Relaxed point defects in ZrGe2Fe3 (P6/mmm)

Each is one defect in a periodic cell, named by the atoms that it adds and removes. Nearby atoms may have rearranged, and its site needn't be the most stable one. Unless it was free, the lattice is the bulk crystal's, which may come from another functional.

One Zr vacancy (Fe24Ge16Zr7), relaxed in r2SCAN:
47
Lattice="2.5492 -4.4154 -7.7861 2.5492 -4.4154 7.7861 -10.1968 0 0" pbc="T T T"
Fe -5.068 -4.413 -5.821
Fe -0.031 -4.418 -5.821
Zr 2.549 -4.415 -3.955
Ge -5.096 -5.886 -3.893
Ge -0.003 -5.889 -3.876
Zr -2.549 -4.415 -3.893
Ge -5.096 -2.942 -3.876
Ge -0.002 -2.945 -3.893
Fe -3.807 -6.598 -1.966
Fe 3.812 -6.603 -1.962
Fe -1.292 -2.233 -1.966
Fe 1.286 -2.228 -1.962
Fe -1.279 -6.626 -1.935
Fe 1.276 -6.628 -1.93
Fe -5.095 -4.419 -1.93
Fe -0.004 -4.412 -1.93
Fe -6.374 -2.203 -1.93
Fe -3.819 -2.205 -1.935
Ge -2.644 -7.414 0
Ge 2.646 -7.417 0
Ge -5.096 -6 0
Ge -0.001 -5.888 0
Zr -2.549 -4.415 0
Zr 2.549 -4.415 0
Ge -5.097 -2.943 0
Ge -0.002 -2.831 0
Ge -7.744 -1.414 0
Ge -2.455 -1.417 0
Zr -5.098 0 0
Fe -1.279 -6.626 1.934
Fe 1.276 -6.628 1.93
Fe -5.095 -4.419 1.93
Fe -0.003 -4.412 1.93
Fe -6.374 -2.203 1.93
Fe -3.819 -2.205 1.934
Fe -3.806 -6.598 1.965
Fe 3.812 -6.603 1.961
Fe -1.292 -2.233 1.965
Fe 1.286 -2.228 1.961
Ge -5.096 -5.886 3.893
Ge -0.003 -5.889 3.875
Zr -2.549 -4.415 3.893
Ge -5.096 -2.942 3.875
Ge -0.002 -2.945 3.893
Zr 2.549 -4.415 3.956
Fe -5.068 -4.413 5.82
Fe -0.031 -4.418 5.82

One Fe vacancy (Fe23Ge16Zr8, net moment 2.6 μB), relaxed in r2SCAN:
47
Lattice="2.5492 -4.4154 -7.7861 2.5492 -4.4154 7.7861 -10.1968 0 0" pbc="T T T"
Fe 0 -4.415 -5.84
Ge -5.097 -5.772 -3.996
Ge -5.1 -3.059 -3.996
Ge -0.006 -5.91 -3.89
Ge 0.006 -2.921 -3.89
Zr -2.514 -4.416 -3.779
Zr 2.514 -4.415 -3.779
Fe -6.354 -6.619 -1.971
Fe -5.098 -4.415 -1.961
Fe -3.842 -2.212 -1.971
Fe -3.824 -6.623 -1.947
Fe -1.293 -6.628 -1.922
Fe 1.275 -6.623 -1.947
Fe 0 -4.415 -1.944
Fe -8.904 -2.203 -1.922
Fe -6.373 -2.208 -1.947
Fe -1.275 -2.208 -1.947
Ge 2.555 -7.336 -0.003
Ge -5.097 -5.89 -0.006
Ge -0.001 -5.896 0.005
Zr -7.651 -4.395 0.021
Zr -2.546 -4.436 0.021
Ge -5.1 -2.941 -0.006
Ge 0.001 -2.935 0.005
Ge -2.555 -1.495 -0.003
Ge -2.551 -7.474 0.103
Ge -7.646 -1.356 0.103
Fe -6.362 -6.632 1.947
Fe -3.803 -6.574 1.947
Fe -1.298 -6.577 1.947
Fe 1.268 -6.637 1.947
Fe -5.098 -4.415 1.947
Fe 0 -4.415 1.947
Fe -6.394 -2.257 1.947
Fe 1.298 -2.253 1.947
Fe -3.834 -2.199 1.947
Fe -1.268 -2.194 1.947
Ge -5.097 -5.89 3.899
Ge -0.001 -5.896 3.889
Zr -7.651 -4.395 3.872
Zr -2.546 -4.436 3.872
Ge -5.1 -2.941 3.899
Ge 0.001 -2.935 3.889
Fe 0 -4.415 5.837
Fe -5.098 -4.415 5.854
Zr -2.514 -4.416 7.672
Zr 2.514 -4.415 7.672

One Ge vacancy (Fe24Ge15Zr8), relaxed in r2SCAN:
47
Lattice="2.5492 -4.4154 -7.7861 2.5492 -4.4154 7.7861 -10.1968 0 0" pbc="T T T"
Fe -5.095 -4.418 -5.823
Fe -0.003 -4.414 -5.839
Ge -0.005 -5.89 -3.893
Zr -2.55 -4.416 -3.872
Zr 2.55 -4.415 -3.892
Ge -5.093 -2.94 -3.893
Ge -0.002 -2.945 -3.901
Ge -5.097 -5.886 -3.849
Fe -8.917 -2.205 -1.962
Fe -6.373 -2.204 -1.963
Fe -6.348 -6.609 -1.883
Fe -3.845 -6.61 -1.882
Fe -1.276 -6.628 -1.943
Fe 1.274 -6.626 -1.946
Fe -5.098 -4.44 -1.882
Fe 0 -4.416 -1.944
Fe -3.829 -2.206 -1.943
Fe -1.275 -2.208 -1.944
Zr -5.1 -8.785 0
Ge -2.586 -7.345 0
Ge 2.587 -7.337 0
Ge -0.001 -5.894 0
Zr -7.608 -4.44 0
Zr -2.592 -4.44 -0.001
Ge -5.105 -2.982 0
Ge 0.007 -2.939 0
Ge -7.642 -1.469 0
Ge -2.556 -1.469 0
Fe -6.348 -6.608 1.883
Fe -3.845 -6.61 1.882
Fe -1.275 -6.629 1.943
Fe 1.275 -6.626 1.947
Fe -5.098 -4.441 1.882
Fe -0.001 -4.416 1.944
Fe -3.829 -2.205 1.943
Fe -1.276 -2.208 1.944
Fe -8.917 -2.205 1.963
Fe -6.374 -2.204 1.963
Ge -5.097 -5.886 3.849
Ge -0.005 -5.89 3.893
Zr -2.549 -4.415 3.873
Zr 2.55 -4.415 3.894
Ge -5.093 -2.94 3.893
Ge -0.002 -2.945 3.901
Fe -5.095 -4.418 5.823
Fe -0.003 -4.414 5.84
Zr -2.548 -4.414 7.786
